Relaxed crystal structures

FeInO3 (P63/mmc), relaxed in PBE:
{"group": "P6_3/mmc", "cell": {"a": 3.359, "c": 12.348}, "sites": [["Fe", "2c", "1/3", "2/3", 0.25], ["In", "2a", 0, 0, 0], ["O", "2b", 0, 0, 0.25], ["O", "4f", "1/3", "2/3", 0.0868]]}

Li2FeO4 (I-42d), relaxed in PBE:
{"group": "I-42d", "cell": {"a": 7.147, "c": 6.524}, "sites": [["Li", "8d", 0.1573, 0.25, 0.125], ["Fe", "4b", 0, 0, 0.5], ["O", "16e", 0.311, 0.4822, 0.1456]]}

BeFeO4 (I-4), relaxed in PBE:
{"group": "I-4", "cell": {"a": 4.748, "c": 7.397}, "sites": [["Fe", "2a", 0, 0, 0], ["Be", "2c", 0, 0.5, 0.25], ["O", "8g", 0.1385, 0.252, 0.1262]]}

Li3Fe2O8 (C2), relaxed in PBE:
{"group": "I2", "cell": {"a": 7.1, "b": 7.115, "c": 6.741, "beta": 86.91}, "sites": [["Li", "2b", 0.5, 0.16, 0], ["Li", "4c", 0.8999, 0.2529, 0.2424], ["Fe", "4c", 0.245, 0.5035, 0.1209], ["O", "4c", 0.054, 0.4848, 0.2719], ["O", "4c", 0.4297, 0.5252, 0.2505], ["O", "4c", 0.2287, 0.6825, 0.9746], ["O", "4c", 0.2631, 0.3092, 0.9851]]}

Li2FeO4 (I-4), relaxed in PBE:
{"group": "I-4", "cell": {"a": 4.426, "c": 9.097}, "sites": [["Fe", "2a", 0, 0, 0], ["Li", "2b", 0, 0, 0.5], ["Li", "2c", 0, 0.5, 0.25], ["O", "8g", 0.1946, 0.2376, 0.1038]]}

Li3FeO4(O2) (P-4c2), relaxed in PBE:
{"group": "P-4c2", "cell": {"a": 4.457, "c": 12.509}, "sites": [["Fe", "2c", 0, 0, 0], ["Li", "2d", 0.5, 0.5, 0], ["Li", "4i", 0, 0.5, 0.1851], ["O", "8j", 0.1906, 0.2367, 0.0759], ["O", "4f", 0.3937, 0.3937, 0.75]]}

Li4Fe2O7(O2) (P1), relaxed in PBE:
{"group": "P1", "cell": {"a": 7.42, "b": 7.357, "c": 6.287, "alpha": 53.92, "beta": 52.32, "gamma": 90.12}, "sites": [["Fe", "1a", 0.5, 0.5, 0], ["Fe", "1a", 0.2805, 0.7358, 0.5178], ["Li", "1a", 0.007, 0.1317, 0.2674], ["Li", "1a", 0.732, 0.6168, 0.2539], ["Li", "1a", 0.3791, 0.9843, 0.7111], ["Li", "1a", 0.8908, 0.2848, 0.7441], ["O", "1a", 0.1642, 0.3251, 0.302], ["O", "1a", 0.1519, -0.0548, 0.1533], ["O", "1a", 0.5503, 0.39, 0.2656], ["O", "1a", 0.6125, 0.8249, 0.7199], ["O", "1a", 0.6678, 0.4592, 0.716], ["O", "1a", 0.3657, 0.971, 0.0853], ["O", "1a", 0.6107, 0.8606, 0.2372], ["O", "1a", 0.0932, 0.4173, 0.787], ["O", "1a", 0.1329, 0.7956, 0.7786]]}

Li4Cr2O7(O2) (P1), no spin, relaxed in PBE:
{"group": "P1", "cell": {"a": 7.45, "b": 7.397, "c": 6.014, "alpha": 54.55, "beta": 54.42, "gamma": 93.42}, "sites": [["Cr", "1a", 0.5, 0.5, 0], ["Cr", "1a", 0.2496, 0.7554, 0.4756], ["Li", "1a", 0.0292, 0.1365, 0.1894], ["Li", "1a", 0.7649, 0.6918, 0.1616], ["Li", "1a", 0.3986, 0.9912, 0.716], ["Li", "1a", 0.8679, 0.2987, 0.7041], ["O", "1a", 0.1482, 0.1881, 0.496], ["O", "1a", 0.1376, 0.3706, 0.2205], ["O", "1a", 0.5885, 0.4203, 0.2244], ["O", "1a", 0.6082, 0.8255, 0.7144], ["O", "1a", 0.6593, 0.4754, 0.695], ["O", "1a", 0.211, 0.9346, 0.189], ["O", "1a", 0.5792, 0.8882, 0.1699], ["O", "1a", 0.073, 0.4284, 0.7516], ["O", "1a", 0.1392, 0.7707, 0.7907]]}
